Relaxed crystal structures

Hf3Ta (Fm-3m), relaxed in r2SCAN:
{"group": "Fm-3m", "cell": {"a": 6.967}, "sites": [["Ta", "4a", 0, 0, 0], ["Hf", "4b", 0.5, 0.5, 0.5], ["Hf", "8c", 0.25, 0.25, 0.25]]}

Hf2CuAl5 (P4/mmm), relaxed in r2SCAN:
{"group": "P4/mmm", "cell": {"a": 4.032, "c": 7.982}, "sites": [["Hf", "1a", 0, 0, 0], ["Hf", "1b", 0, 0, 0.5], ["Cu", "1c", 0.5, 0.5, 0], ["Al", "1d", 0.5, 0.5, 0.5], ["Al", "4i", 0, 0.5, 0.2401]]}

Li2HfCu (P4/nmm), relaxed in r2SCAN:
{"group": "P4/nmm", "origin": 2, "cell": {"a": 3.154, "c": 14.4}, "sites": [["Hf", "2c", 0.25, 0.25, 0.0728], ["Cu", "2c", 0.25, 0.25, 0.8142], ["Li", "2c", 0.25, 0.25, 0.2885], ["Li", "2c", 0.25, 0.25, 0.5727]]}

LiMgHfPd (P4/nmm), relaxed in PBEsol:
{"group": "P4/nmm", "origin": 2, "cell": {"a": 3.222, "c": 14.267}, "sites": [["Hf", "2c", 0.25, 0.25, 0.0701], ["Pd", "2c", 0.25, 0.25, 0.8154], ["Mg", "2c", 0.25, 0.25, 0.2975], ["Li", "2c", 0.25, 0.25, 0.5637]]}

LiMgHfPd (P4/nmm), relaxed in r2SCAN:
{"group": "P4/nmm", "origin": 2, "cell": {"a": 3.233, "c": 14.445}, "sites": [["Hf", "2c", 0.25, 0.25, 0.0705], ["Pd", "2c", 0.25, 0.25, 0.8147], ["Mg", "2c", 0.25, 0.25, 0.2961], ["Li", "2c", 0.25, 0.25, 0.5645]]}

LiCaHfPd (P4/nmm), relaxed in PBEsol:
{"group": "P4/nmm", "origin": 2, "cell": {"a": 3.355, "c": 15.694}, "sites": [["Hf", "2c", 0.25, 0.25, 0.0622], ["Pd", "2c", 0.25, 0.25, 0.8451], ["Ca", "2c", 0.25, 0.25, 0.2801], ["Li", "2c", 0.25, 0.25, 0.5543]]}

Mg2HfRh (P4/nmm), relaxed in PBEsol:
{"group": "P4/nmm", "origin": 2, "cell": {"a": 3.211, "c": 14.576}, "sites": [["Hf", "2c", 0.25, 0.25, 0.0691], ["Rh", "2c", 0.25, 0.25, 0.8283], ["Mg", "2c", 0.25, 0.25, 0.2805], ["Mg", "2c", 0.25, 0.25, 0.573]]}

LiSrHfPd (P4/nmm), relaxed in r2SCAN:
{"group": "P4/nmm", "origin": 2, "cell": {"a": 3.452, "c": 16.379}, "sites": [["Hf", "2c", 0.25, 0.25, 0.0596], ["Pd", "2c", 0.25, 0.25, 0.8567], ["Sr", "2c", 0.25, 0.25, 0.2779], ["Li", "2c", 0.25, 0.25, 0.5499]]}

LiMgHfPd (P4/nmm), relaxed in r2SCAN:
{"group": "P4/nmm", "origin": 2, "cell": {"a": 3.327, "c": 12.873}, "sites": [["Hf", "2c", 0.25, 0.25, 0.0756], ["Pd", "2c", 0.25, 0.25, 0.8069], ["Li", "2c", 0.25, 0.25, 0.299], ["Mg", "2c", 0.25, 0.25, 0.5786]]}

LiMgHfPd (F-43m), relaxed in r2SCAN:
{"group": "F-43m", "cell": {"a": 6.468}, "sites": [["Hf", "4a", 0, 0, 0], ["Mg", "4b", 0.5, 0.5, 0.5], ["Pd", "4c", 0.25, 0.25, 0.25], ["Li", "4d", 0.75, 0.75, 0.75]]}
